Relaxed point defects in AlSc2Cu3O6 (P63/mcm)

Each is one defect in a periodic cell, named by the atoms that it adds and removes. Nearby atoms may have rearranged, and its site needn't be the most stable one. Unless it was free, the lattice is the bulk crystal's, which may come from another functional.

Cu in place of one O atom (Al8Cu25O47Sc16, charge -2, atomic moments summing to 0.8 μB), loosely relaxed in r2SCAN:
96
Lattice="10.7296 0 0 5.3648 9.2921 0 0 0 11.3132" pbc="T T T"
Al 10.698 9.28 0
Sc 8.009 1.521 0.135
Sc 5.344 6.151 0.092
Sc 10.688 6.152 0.164
Sc 2.687 1.518 0.429
O 9.908 1.393 0.989
O 4.701 1.463 0.991
O 7.171 3.221 0.978
O 12.478 3.318 0.979
O 9.679 4.521 0.997
O 4.313 4.581 0.987
O 7.259 6.038 0.956
O 12.617 6.09 0.966
O 15.106 7.838 0.953
O 9.837 7.856 0.951
O 12.362 9.184 0.964
Cu 6.757 8.114 1.801
Cu 10.09 1.444 2.828
Cu 4.153 1.559 2.85
Cu 7.161 3.258 2.814
Cu 4.302 4.519 2.825
Cu 9.689 4.507 2.826
Cu 7.344 5.991 2.815
Cu 12.676 6.126 2.801
Cu 15.132 7.89 2.801
Cu 9.627 7.982 2.794
Cu 12.396 9.178 2.798
Cu 1.978 0.603 2.938
Cu 2.021 2.978 2.858
O 7.194 3.268 4.648
O 9.703 4.584 4.65
O 7.277 6.097 4.649
O 12.63 6.123 4.635
O 9.838 7.933 4.642
O 15.226 7.904 4.633
O 12.392 9.264 4.63
O 4.694 1.507 4.7
O 9.995 1.469 4.671
O 12.504 3.347 4.73
O 4.327 4.611 4.66
O 6.997 9.222 4.768
Sc 2.707 1.579 5.412
Sc 8.071 1.574 5.497
Sc 5.382 6.218 5.516
Sc 10.705 6.226 5.483
Al 5.372 0.038 5.643
Al 8.064 4.664 5.649
Al 0.021 0.013 5.687
Al 13.406 4.675 5.67
Sc 13.412 7.76 5.73
Sc 5.363 3.105 5.801
Sc 10.771 3.117 5.826
Sc 8.041 7.799 5.877
O 3.756 0.116 6.642
O 9.077 0.061 6.624
O 8.828 3.207 6.647
O 6.422 4.719 6.642
O 8.947 6.035 6.611
O 3.541 6.075 6.63
O 11.512 7.867 6.615
O 0.863 1.426 6.729
O 6.297 1.416 6.653
O 3.473 3.235 6.677
O 11.754 4.778 6.669
O 6.07 7.817 6.664
Cu 9.009 0.113 8.448
Cu 11.434 7.811 8.449
Cu 6.338 1.385 8.471
Cu 8.786 3.11 8.475
Cu 3.411 3.151 8.515
Cu 6.415 4.746 8.468
Cu 11.746 4.765 8.486
Cu 3.534 6.012 8.456
Cu 8.746 6.392 8.454
Cu 6.525 7.812 8.489
Cu 8.88 9.142 8.497
Cu 0.984 1.325 8.575
O 9.027 0.03 10.277
O 6.24 1.365 10.291
O 8.826 3.132 10.308
O 6.398 4.665 10.295
O 11.736 4.69 10.303
O 8.959 5.919 10.297
O 3.528 5.999 10.286
O 11.439 7.814 10.284
O 3.678 0.123 10.379
O 0.919 1.286 10.449
O 3.426 3.152 10.358
O 6.086 7.834 10.354
Sc 8.094 7.69 10.881
Sc 13.344 7.696 11.109
Sc 5.327 3.048 11.159
Sc 10.753 3.051 11.184
Al 8.05 4.586 11.284
Al 13.381 4.617 11.3
Al 15.973 9.248 11.266

Cu in place of one O atom (Al8Cu25O47Sc16, charge -4, atomic moments summing to 0.7 μB), loosely relaxed in r2SCAN:
96
Lattice="10.7296 0 0 5.3648 9.2921 0 0 0 11.3132" pbc="T T T"
Sc 7.996 1.474 0.001
Sc 10.674 6.119 0.004
Al 16.013 9.212 0.041
Sc 5.345 6.132 0.099
Sc 8.035 7.64 0.057
Sc 2.623 1.419 0.512
O 7.154 3.127 0.932
O 7.187 5.861 0.924
O 12.566 6.023 0.93
O 15.041 7.735 0.948
O 12.357 9.183 0.921
O 4.698 1.397 1.001
O 9.752 1.426 0.959
O 12.47 3.303 1.01
O 4.282 4.547 0.982
O 9.642 4.556 0.956
O 9.989 7.754 0.96
Cu 6.829 8.786 1.893
Cu 10.689 1.239 2.745
Cu 9.083 8.218 2.719
Cu 6.97 0.007 2.751
Cu 7.064 3.151 2.769
Cu 4.296 4.556 2.819
Cu 9.699 4.606 2.783
Cu 12.602 5.967 2.77
Cu 7.221 6.61 2.77
Cu 4.718 7.86 2.792
Cu 4.619 1.481 2.868
Cu 12.54 3.197 2.886
Cu 2.345 0.917 3.282
O 7.029 0.057 4.583
O 7.237 3.233 4.601
O 9.699 4.677 4.612
O 7.164 6.016 4.64
O 12.59 6.06 4.607
O 10.01 7.904 4.614
O 9.95 1.452 4.662
O 4.326 4.682 4.658
O 4.615 7.892 4.663
O 4.517 1.45 4.755
O 1.924 3.236 4.783
O 1.66 0.192 4.962
Sc 8.055 7.794 5.312
Sc 13.448 7.76 5.469
Al 5.39 0.011 5.642
Sc 8.093 1.579 5.576
Sc 5.376 3.117 5.569
Sc 10.755 3.122 5.578
Al 8.046 4.678 5.607
Sc 10.718 6.255 5.613
Al 10.739 0.052 5.732
Al 13.422 4.686 5.672
Sc 5.404 6.233 5.702
Sc 2.695 1.562 6.036
O 9.062 0.002 6.613
O 6.245 1.446 6.609
O 8.873 3.262 6.598
O 6.416 4.623 6.628
O 11.758 4.712 6.637
O 8.859 6.12 6.57
O 14.215 6.131 6.617
O 11.643 7.895 6.585
O 3.587 3.33 6.736
O 6.194 7.873 6.682
O 9.157 9.24 6.719
O 11.457 1.551 6.826
Cu 6.216 1.398 8.43
Cu 8.846 3.211 8.432
Cu 6.362 4.602 8.447
Cu 8.86 6.062 8.413
Cu 14.23 6.076 8.449
Cu 11.594 7.816 8.407
Cu 14.393 9.237 8.442
Cu 11.698 4.67 8.455
Cu 6.176 7.78 8.511
Cu 3.667 0.003 8.569
Cu 0.892 1.457 8.645
Cu 3.461 3.149 8.556
O 6.15 1.326 10.242
O 8.847 5.968 10.249
O 11.479 7.787 10.222
O 8.819 3.147 10.259
O 6.336 4.562 10.26
O 11.718 4.593 10.268
O 3.5 5.946 10.27
O 6.132 7.772 10.343
O 14.423 9.235 10.263
O 3.392 3.087 10.378
O 8.998 9.28 10.417
O 0.877 1.307 10.472
Sc 5.286 3.006 11.192
Sc 13.352 7.652 11.163
Sc 10.694 2.997 11.29
Al 7.996 4.546 11.256
Al 13.358 4.567 11.284
Al 10.688 9.205 11.292

Cu in place of one Sc atom (Al8Cu25O48Sc15, charge -1, atomic moments summing to 1 μB), relaxed in r2SCAN:
96
Lattice="10.7296 0 0 5.3648 9.2921 0 0 0 11.3132" pbc="T T T"
Al 10.716 0.019 0.03
Sc 2.604 1.607 0.034
Sc 8.113 1.584 0
Sc 13.396 7.749 0.003
O 7.005 0.008 0.989
O 9.872 1.346 1.049
O 4.525 1.417 0.997
O 7.213 3.223 0.992
O 1.912 3.261 1.026
O 9.712 4.555 0.954
O 4.348 4.651 0.987
O 7.255 6.058 0.98
O 12.596 6.08 0.995
O 4.539 7.848 1.004
O 9.921 7.838 0.981
O 7.011 9.286 1.012
Cu 1.656 0.005 2.844
Cu 7.026 0.002 2.819
Cu 4.526 1.438 2.827
Cu 1.88 3.23 2.838
Cu 7.211 3.206 2.818
Cu 4.346 4.643 2.817
Cu 9.722 4.578 2.787
Cu 7.247 6.067 2.809
Cu 12.588 6.088 2.821
Cu 9.902 7.845 2.81
Cu 15.262 7.853 2.836
Cu 9.89 1.397 2.856
O 9.697 4.638 4.632
O 7.226 6.071 4.648
O 1.644 0.004 4.682
O 4.537 1.421 4.666
O 9.917 1.416 4.686
O 1.866 3.214 4.672
O 7.222 3.215 4.653
O 4.329 4.645 4.655
O 12.598 6.07 4.655
O 4.549 7.868 4.672
O 9.905 7.87 4.65
O 12.375 9.291 4.658
Al 8.05 4.644 5.632
Sc 10.729 6.19 5.631
Sc 2.682 1.548 5.678
Sc 8.05 1.545 5.656
Sc 5.365 3.096 5.652
Sc 10.733 3.095 5.655
Al 2.687 4.644 5.652
Sc 5.366 6.191 5.653
Sc 8.051 7.74 5.655
Sc 13.414 7.742 5.655
Al 5.367 9.29 5.679
Al 10.73 9.289 5.654
O 6.188 1.421 6.649
O 8.87 3.228 6.626
O 6.409 4.645 6.637
O 11.769 4.651 6.633
O 3.507 6.068 6.648
O 8.876 6.062 6.632
O 11.549 7.859 6.641
O 11.552 1.426 6.68
O 3.512 3.225 6.652
O 6.191 7.862 6.661
O 9.089 9.284 6.657
O 14.446 9.286 6.659
Cu 3.699 0.004 8.497
Cu 6.199 1.433 8.488
Cu 11.511 1.478 8.525
Cu 3.52 3.207 8.487
Cu 8.843 3.214 8.457
Cu 6.39 4.64 8.473
Cu 11.79 4.658 8.466
Cu 3.514 6.085 8.486
Cu 8.881 6.073 8.469
Cu 11.557 7.843 8.479
Cu 6.199 7.882 8.499
Cu 14.431 9.283 8.492
O 3.703 0.023 10.326
O 6.195 1.412 10.318
O 3.516 3.218 10.313
O 8.796 3.225 10.265
O 6.388 4.648 10.305
O 11.833 4.677 10.276
O 3.524 6.083 10.317
O 8.868 6.071 10.302
O 6.194 7.896 10.329
O 11.538 7.853 10.31
O 14.448 9.277 10.319
O 11.482 1.484 10.359
Sc 5.365 3.074 11.303
Cu 10.691 3.075 11.311
Al 8.061 4.62 11.282
Al 13.407 4.642 11.309
Sc 10.747 6.094 11.274
Sc 5.374 6.198 11.31
Sc 8.069 7.755 11.312
Al 10.726 9.288 11.31

Cu in place of one Al atom (Al7Cu25O48Sc16, charge -1, atomic moments summing to 1 μB), loosely relaxed in r2SCAN:
96
Lattice="10.7296 0 0 5.3648 9.2921 0 0 0 11.3132" pbc="T T T"
Cu 0 -0.001 -0.001
Sc 2.698 1.547 0.024
Sc 5.366 3.103 -0.001
Sc 5.362 6.197 0.023
Sc 8.062 7.748 0.05
O 7.004 0.003 0.984
O 4.584 1.435 1.003
O 9.854 1.486 0.985
O 7.223 3.225 0.98
O 12.585 3.23 1
O 4.322 4.633 1.009
O 9.69 4.642 0.989
O 7.226 6.058 1.021
O 12.575 6.051 0.985
O 15.173 7.743 1.039
O 9.946 7.853 1.016
O 1.937 0.008 1.119
Cu 4.539 1.434 2.834
Cu 9.903 1.424 2.8
Cu 1.862 3.213 2.829
Cu 7.211 3.216 2.807
Cu 4.344 4.647 2.838
Cu 9.704 4.65 2.816
Cu 12.581 6.073 2.814
Cu 15.23 7.802 2.844
Cu 9.899 7.85 2.848
Cu 12.371 9.288 2.81
Cu 1.805 0 2.903
Cu 7.221 6.077 2.854
O 9.922 1.418 4.634
O 7.218 3.232 4.644
O 12.364 9.282 4.644
O 4.535 1.422 4.671
O 1.875 3.214 4.663
O 4.333 4.648 4.674
O 9.689 4.65 4.652
O 7.226 6.077 4.69
O 12.587 6.061 4.651
O 4.561 7.855 4.67
O 9.894 7.863 4.685
O 7.018 9.28 4.714
Sc 8.049 1.549 5.605
Sc 10.731 3.095 5.627
Sc 13.415 7.736 5.628
Sc 2.684 1.546 5.681
Sc 5.368 3.093 5.654
Al 2.683 4.643 5.654
Al 8.05 4.642 5.654
Sc 5.365 6.196 5.682
Sc 10.731 6.187 5.654
Sc 8.045 7.74 5.706
Al 5.367 9.288 5.655
Al 10.731 9.29 5.655
O 9.078 0.006 6.594
O 6.203 1.422 6.629
O 11.536 1.432 6.638
O 8.871 3.208 6.623
O 11.766 4.637 6.638
O 14.223 6.07 6.647
O 11.562 7.863 6.636
O 3.734 0.003 6.668
O 3.511 3.225 6.656
O 6.407 4.636 6.654
O 8.879 6.055 6.663
O 6.174 7.868 6.681
Cu 14.292 9.287 8.406
Cu 3.726 0 8.502
Cu 6.196 1.438 8.465
Cu 0.865 1.485 8.464
Cu 3.516 3.213 8.493
Cu 8.876 3.21 8.459
Cu 6.392 4.637 8.49
Cu 11.752 4.642 8.473
Cu 8.887 6.069 8.5
Cu 14.234 6.075 8.481
Cu 6.192 7.863 8.514
Cu 11.558 7.853 8.473
O 14.16 9.28 10.189
O 6.149 1.436 10.297
O 0.922 1.544 10.269
O 3.52 3.237 10.321
O 8.869 3.23 10.292
O 6.406 4.646 10.317
O 11.772 4.656 10.304
O 3.51 6.06 10.311
O 8.873 6.062 10.327
O 6.242 7.802 10.329
O 11.511 7.854 10.303
O 9.091 9.286 10.328
Sc 8.035 1.536 11.262
Sc 10.736 3.087 11.288
Al 2.684 4.644 11.312
Al 8.047 4.645 11.312
Sc 10.727 6.19 11.31
Sc 13.395 7.745 11.285
Al 10.73 9.289 11.312

Sc in place of one O atom (Al8Cu24O47Sc17, charge +1), loosely relaxed in r2SCAN:
96
Lattice="10.7296 0 0 5.3648 9.2921 0 0 0 11.3132" pbc="T T T"
Al 10.716 0.055 0.011
Sc 8.081 1.572 0.017
Sc 5.383 6.226 0.025
Sc 8.082 7.822 0.019
Sc 10.753 6.237 0.054
Sc 2.774 1.664 0.211
O 4.737 1.518 0.936
O 12.541 3.386 0.921
O 7.039 0.034 0.984
O 9.954 1.484 0.966
O 7.28 3.282 0.964
O 9.727 4.622 0.965
O 4.359 4.663 0.985
O 12.62 6.138 0.996
O 9.943 7.922 0.993
O 4.593 7.899 1.19
O 7.037 6.445 1.296
Cu 1.94 0.428 2.386
Cu 6.902 0.04 2.808
Cu 4.087 1.457 2.771
Cu 10.023 1.476 2.8
Cu 2.042 2.815 2.769
Cu 7.239 3.189 2.799
Cu 9.832 4.48 2.802
Cu 4.308 4.571 2.821
Cu 12.615 6.108 2.822
Cu 9.79 7.948 2.821
Cu 7.76 5.628 2.854
Sc 6.122 7.622 2.897
Cu 14.272 8.047 2.854
O 4.55 7.777 4.529
O 6.911 9.032 4.466
O 4.647 1.412 4.635
O 9.933 1.387 4.628
O 7.188 3.221 4.631
O 12.475 3.294 4.631
O 9.669 4.596 4.632
O 7.145 6.118 4.612
O 12.576 6.075 4.644
O 12.36 9.24 4.628
O 4.309 4.618 4.658
O 9.836 7.861 4.655
Sc 2.656 1.513 5.236
Sc 8.038 1.531 5.562
Al 13.371 4.606 5.636
Sc 10.69 6.171 5.579
Al 5.362 9.251 5.627
Sc 5.311 3.032 5.705
Sc 10.758 3.051 5.742
Al 8.024 4.609 5.653
Sc 5.33 6.118 5.737
Sc 13.371 7.714 5.706
Al 10.698 9.282 5.654
Sc 8.023 7.741 5.774
O 3.667 0.041 6.614
O 0.9 1.333 6.576
O 6.231 1.377 6.634
O 3.435 3.154 6.593
O 8.84 3.174 6.614
O 11.726 4.678 6.642
O 11.507 7.837 6.632
O 14.451 9.264 6.603
O 6.402 4.615 6.674
O 8.842 6.027 6.659
O 14.198 6.039 6.661
O 6.119 7.829 6.677
Cu 6.288 1.415 8.449
Cu 3.437 3.133 8.443
Cu 8.858 3.163 8.431
Cu 3.618 0.112 8.473
Cu 1.02 1.332 8.459
Cu 6.463 4.72 8.514
Cu 11.741 4.755 8.456
Cu 8.841 6.077 8.519
Cu 14.238 6.114 8.493
Cu 11.556 7.846 8.467
Cu 6.17 7.903 8.533
Cu 14.468 9.277 8.458
O 9.12 0.007 10.321
O 3.701 0.071 10.341
O 6.281 1.447 10.264
O 8.919 3.197 10.251
O 3.532 3.277 10.289
O 11.783 4.774 10.271
O 3.551 6.137 10.328
O 11.563 7.899 10.306
O 0.954 1.379 10.358
O 6.5 4.766 10.368
O 8.838 6.108 10.397
O 6.201 7.939 10.408
Sc 5.401 3.132 11.215
Sc 10.83 3.115 11.168
Al 8.159 4.563 11.216
Al 5.39 0.061 11.274
Al 13.437 4.707 11.285
Sc 13.408 7.783 11.275

Sc in place of one O atom (Al8Cu24O47Sc17, charge +3), loosely relaxed in r2SCAN:
96
Lattice="10.7296 0 0 5.3648 9.2921 0 0 0 11.3132" pbc="T T T"
Sc 2.615 1.58 0.004
Sc 7.981 7.71 0.009
Al 10.651 9.289 0.051
O 6.94 -0.001 0.999
O 9.805 1.414 0.965
O 7.168 3.218 0.983
O 12.511 3.234 0.977
O 9.632 4.627 0.981
O 4.265 4.658 0.981
O 7.148 6.051 0.977
O 12.531 6.065 0.984
O 15.174 7.87 0.965
O 4.432 1.382 1.176
O 9.803 7.907 1.174
Cu 6.648 9.288 2.247
Cu 7.041 0.005 2.819
Cu 9.877 1.394 2.797
Cu 5.055 2.232 2.81
Cu 12.524 3.187 2.805
Cu 7.241 3.259 2.807
Cu 4.346 4.648 2.806
Cu 9.712 4.639 2.806
Cu 12.602 6.016 2.808
Cu 7.166 6.111 2.804
Cu 10.419 7.052 2.809
Cu 15.254 7.891 2.796
Sc 9.114 9.29 2.994
O 2.089 0 4.298
O 4.543 1.38 4.509
O 9.907 7.907 4.508
O 9.93 1.394 4.633
O 1.874 3.202 4.636
O 7.234 3.234 4.633
O 4.345 4.646 4.633
O 9.71 4.645 4.633
O 7.24 6.091 4.636
O 12.599 6.057 4.634
O 4.567 7.897 4.632
O 12.375 9.291 4.645
Sc 8.039 1.564 5.635
Sc 10.742 3.09 5.627
Al 2.695 4.634 5.635
Al 8.06 4.658 5.634
Sc 5.376 6.202 5.625
Sc 13.405 7.727 5.636
Al 5.401 -0.001 5.675
Al 10.617 -0.001 5.706
Sc 2.69 1.544 5.66
Sc 5.379 3.117 5.683
Sc 10.745 6.17 5.684
Sc 8.055 7.747 5.661
O 3.754 0 6.64
O 9.026 -0.001 6.64
O 0.843 1.357 6.588
O 6.173 1.432 6.636
O 3.52 3.207 6.628
O 8.88 3.223 6.62
O 11.774 4.631 6.627
O 6.41 4.66 6.625
O 3.516 6.069 6.621
O 8.885 6.085 6.629
O 6.21 7.934 6.588
O 11.538 7.858 6.635
Cu 0.857 1.348 8.466
Cu 6.09 1.437 8.491
Cu 3.5 3.181 8.471
Cu 8.845 3.225 8.455
Cu 6.352 4.641 8.461
Cu 11.718 4.647 8.462
Cu 8.855 6.122 8.472
Cu 14.211 6.066 8.457
Cu 6.229 7.941 8.467
Cu 11.46 7.856 8.491
Cu 9.047 9.289 8.517
Cu 14.347 9.289 8.458
O 0.79 1.365 10.344
O 6.055 1.422 10.344
O 3.441 3.198 10.318
O 8.799 3.224 10.291
O 6.33 4.639 10.298
O 11.695 4.647 10.298
O 8.804 6.092 10.319
O 14.164 6.064 10.293
O 6.156 7.925 10.347
O 11.423 7.866 10.345
O 14.331 9.286 10.277
O 8.999 9.29 10.395
Al 15.922 9.29 11.238
Sc 7.951 1.552 11.264
Sc 5.304 3.118 11.293
Sc 10.657 3.085 11.279
Al 7.98 4.64 11.294
Al 13.344 4.646 11.293
Sc 5.293 6.198 11.277
Sc 10.668 6.167 11.286
Sc 13.314 7.734 11.274

Sc in place of one O atom (Al8Cu24O47Sc17, charge +5), loosely relaxed in r2SCAN:
96
Lattice="10.7296 0 0 5.3648 9.2921 0 0 0 11.3132" pbc="T T T"
Sc 5.32 6.221 0
Sc 13.306 7.725 0.018
Al 10.634 9.274 0.062
O 7.218 6.098 0.95
O 6.911 0 1.032
O 9.831 1.379 0.956
O 1.832 3.172 0.955
O 7.175 3.226 0.995
O 9.653 4.59 0.979
O 4.288 4.674 0.987
O 12.547 6.04 1.006
O 15.249 7.929 0.963
O 9.72 7.89 1.145
O 4.33 1.33 1.191
Cu 7.062 0.047 2.845
Cu 9.558 1.452 2.785
Cu 4.966 2.336 2.762
Cu 1.827 3.127 2.784
Cu 7.246 3.221 2.818
Cu 9.698 4.578 2.804
Cu 4.353 4.701 2.809
Cu 12.558 6.013 2.823
Cu 7.218 6.064 2.786
Cu 10.279 6.957 2.774
Cu 15.293 7.958 2.797
Sc 3.904 0.012 3.029
Cu 0.942 0.614 3.003
O 7.588 9.282 4.186
O 4.568 1.39 4.486
O 9.946 7.893 4.488
O 9.893 1.38 4.622
O 1.87 3.177 4.616
O 7.237 3.214 4.637
O 9.713 4.627 4.625
O 4.341 4.657 4.627
O 12.587 6.04 4.636
O 7.232 6.071 4.616
O 4.574 7.91 4.635
O 7.017 0.005 4.663
Sc 10.735 3.083 5.625
Al 2.694 4.63 5.627
Al 8.058 4.645 5.622
Sc 5.373 6.198 5.64
Sc 8.069 7.711 5.624
Sc 13.395 7.707 5.618
Sc 2.713 1.553 5.683
Sc 8.015 1.566 5.696
Sc 5.383 3.118 5.659
Sc 10.756 6.154 5.698
Al 10.788 9.278 5.698
Al 15.925 9.273 5.774
O 0.841 1.335 6.568
O 3.518 3.202 6.609
O 8.887 3.224 6.628
O 11.778 4.605 6.626
O 6.411 4.653 6.62
O 3.513 6.064 6.625
O 8.879 6.081 6.6
O 6.233 7.938 6.578
O 9.117 9.271 6.595
O 6.148 1.434 6.661
O 11.543 7.844 6.654
O 14.355 9.272 6.66
Cu 3.521 3.222 8.441
Cu 8.888 6.053 8.43
Cu 0.88 1.323 8.457
Cu 6.077 1.44 8.517
Cu 8.843 3.199 8.46
Cu 6.369 4.645 8.456
Cu 11.74 4.632 8.462
Cu 14.202 6.097 8.466
Cu 11.497 7.842 8.516
Cu 6.266 7.951 8.457
Cu 9.051 9.279 8.46
Cu 14.236 9.256 8.46
O 8.806 3.182 10.299
O 3.5 3.271 10.277
O 11.731 4.62 10.306
O 6.362 4.669 10.3
O 8.884 5.991 10.262
O 14.187 6.102 10.314
O 6.175 7.957 10.35
O 9.014 9.283 10.34
O 14.248 9.276 10.267
O 0.806 1.315 10.361
O 6.026 1.426 10.378
O 11.429 7.851 10.377
Sc 2.706 1.661 11.117
Sc 8.074 7.599 11.083
Al 15.826 9.285 11.119
Sc 7.922 1.55 11.279
Sc 10.673 3.068 11.272
Sc 5.353 3.168 11.276
Al 8.011 4.614 11.295
Al 13.374 4.665 11.295
Sc 10.716 6.132 11.306

Sc in place of one O atom (Al8Cu24O47Sc17, charge -1, atomic moments summing to 1.4 μB), loosely relaxed in r2SCAN:
96
Lattice="10.7296 0 0 5.3648 9.2921 0 0 0 11.3132" pbc="T T T"
Sc 13.446 7.716 0.039
Sc 2.756 1.581 0.057
Sc 8.13 7.686 0.137
Sc 10.815 3.087 0.285
O 4.677 1.424 0.946
O 10.078 7.818 0.915
O 7.304 3.196 0.973
O 1.989 3.295 0.969
O 4.4 4.633 0.967
O 9.736 4.772 0.955
O 7.233 5.978 0.956
O 12.606 6.054 0.954
O 12.432 9.281 0.979
O 4.589 7.817 1.074
O 9.883 1.232 1.15
Cu 7.737 9.259 2.267
Cu 4.305 1.394 2.788
Cu 1.807 2.321 2.758
Cu 9.916 2.448 2.83
Cu 7.348 3.177 2.803
Cu 4.326 4.593 2.793
Cu 9.732 4.823 2.801
Cu 12.534 6.097 2.789
Cu 7.4 6.884 2.761
Cu 4.122 7.072 2.779
Cu 9.759 7.847 2.777
Cu 12.359 9.25 2.805
Sc 0.09 0.056 3.048
O 15.251 7.842 4.511
O 7.013 0.031 4.634
O 9.853 1.319 4.604
O 4.564 1.434 4.646
O 7.238 3.214 4.631
O 12.597 3.248 4.614
O 4.307 4.643 4.619
O 9.655 4.766 4.648
O 7.13 6.038 4.581
O 12.531 6.069 4.624
O 9.981 7.862 4.652
O 1.423 0.03 4.752
Sc 8.009 7.759 5.364
Sc 2.644 1.558 5.523
Sc 10.728 3.132 5.471
Sc 13.391 7.736 5.549
Al 5.344 0.009 5.644
Sc 5.341 3.091 5.619
Al 13.382 4.634 5.614
Al 8.015 4.682 5.612
Sc 5.367 6.194 5.648
Sc 8.04 1.569 5.675
Sc 10.687 6.224 5.756
Al 10.74 0.05 5.927
O 6.182 1.432 6.631
O 3.496 3.215 6.612
O 8.892 3.249 6.621
O 6.384 4.632 6.616
O 11.741 4.63 6.618
O 8.776 6.141 6.6
O 14.203 6.081 6.604
O 11.588 7.906 6.629
O 9.032 9.284 6.591
O 11.505 1.53 6.729
O 6.147 7.839 6.695
O 14.422 9.255 6.663
Cu 3.53 3.175 8.446
Cu 6.421 4.615 8.445
Cu 8.793 6.157 8.432
Cu 11.665 7.901 8.443
Cu 6.242 1.433 8.455
Cu 8.989 3.214 8.482
Cu 11.749 4.543 8.455
Cu 14.243 6.095 8.45
Cu 6.271 7.849 8.539
Cu 14.404 9.226 8.498
Cu 9.008 9.272 8.452
Cu 11.577 1.533 8.59
O 6.278 1.404 10.28
O 3.596 3.207 10.279
O 8.996 3.193 10.346
O 6.468 4.599 10.268
O 11.814 4.575 10.289
O 3.556 6.07 10.295
O 8.883 6.08 10.258
O 11.661 7.886 10.257
O 14.489 9.247 10.323
O 9.097 9.276 10.315
O 6.27 7.911 10.403
O 0.854 1.404 10.465
Sc 10.786 6.176 11.117
Sc 8.114 1.533 11.302
Sc 5.437 3.074 11.278
Al 2.74 4.632 11.27
Al 8.108 4.636 11.281
Sc 5.456 6.164 11.285
Al 10.79 9.277 11.265
Al 16.072 9.266 11.277

Sc in place of one O atom (Al8Cu24O47Sc17, charge -3), loosely relaxed in r2SCAN:
96
Lattice="10.7296 0 0 5.3648 9.2921 0 0 0 11.3132" pbc="T T T"
Sc 13.451 7.656 0.042
Al 5.408 9.183 0.003
Sc 5.443 3.018 0.054
Sc 2.781 1.503 0.16
Sc 10.835 3.024 0.258
Sc 8.149 7.644 0.251
O 2.02 3.261 0.928
O 7.198 5.902 0.93
O 10.147 7.772 0.932
O 9.838 1.217 1.005
O 4.734 1.375 0.986
O 7.355 3.121 0.974
O 4.417 4.616 0.96
O 9.725 4.712 1.015
O 12.629 5.997 0.953
O 4.556 7.683 0.965
O 12.479 9.253 0.97
Cu 7.325 9.206 2.288
Cu 3.886 1.26 2.791
Cu 1.736 2.487 2.764
Cu 7.436 3.129 2.811
Cu 10.254 3.492 2.841
Cu 4.343 4.704 2.792
Cu 9.274 5.559 2.795
Cu 12.616 6.033 2.79
Cu 7.209 6.823 2.759
Cu 4.615 7.477 2.807
Cu 9.354 7.997 2.772
Cu 12.448 9.29 2.801
Sc 10.465 0.863 2.904
O 1.423 0.041 4.645
O 7.049 0.047 4.633
O 4.602 1.417 4.616
O 7.281 3.176 4.645
O 4.326 4.667 4.625
O 9.648 4.746 4.604
O 7.097 6.005 4.622
O 12.548 6.043 4.624
O 4.535 7.805 4.635
O 10.03 7.858 4.649
O 1.911 3.258 4.682
O 9.812 1.316 4.783
Sc 8.016 7.764 5.292
Sc 2.659 1.521 5.472
Sc 5.342 3.073 5.537
Sc 10.749 3.098 5.487
Sc 13.393 7.718 5.513
Al 2.674 4.624 5.648
Al 8.024 4.662 5.621
Al 10.716 9.29 5.633
Sc 5.374 6.18 5.729
Sc 10.691 6.214 5.716
Sc 8.041 1.551 5.794
Al 5.369 9.278 5.82
O 6.153 1.42 6.64
O 3.544 3.199 6.624
O 8.915 3.266 6.641
O 6.398 4.576 6.628
O 11.741 4.635 6.634
O 8.793 6.127 6.594
O 14.188 6.06 6.619
O 11.601 7.892 6.628
O 9.033 9.264 6.585
O 11.54 1.466 6.714
O 6.212 7.839 6.684
O 14.425 9.186 6.689
Cu 6.44 4.522 8.447
Cu 8.801 6.141 8.442
Cu 14.209 6.052 8.444
Cu 11.678 7.863 8.442
Cu 6.178 1.405 8.458
Cu 3.588 3.113 8.456
Cu 9.028 3.24 8.483
Cu 11.74 4.533 8.46
Cu 6.367 7.847 8.524
Cu 14.441 9.124 8.498
Cu 8.993 9.23 8.464
Cu 0.903 1.452 8.574
O 6.258 1.353 10.273
O 3.627 3.14 10.294
O 9.026 3.173 10.329
O 6.489 4.497 10.262
O 11.811 4.538 10.286
O 3.545 5.999 10.265
O 8.89 6.039 10.283
O 11.666 7.837 10.254
O 9.089 9.221 10.349
O 14.527 9.16 10.304
O 0.898 1.346 10.449
O 6.329 7.849 10.383
Sc 8.122 1.482 11.193
Al 2.759 4.583 11.246
Sc 5.461 6.106 11.19
Sc 10.785 6.133 11.172
Al 8.118 4.576 11.282
Al 10.799 9.231 11.287
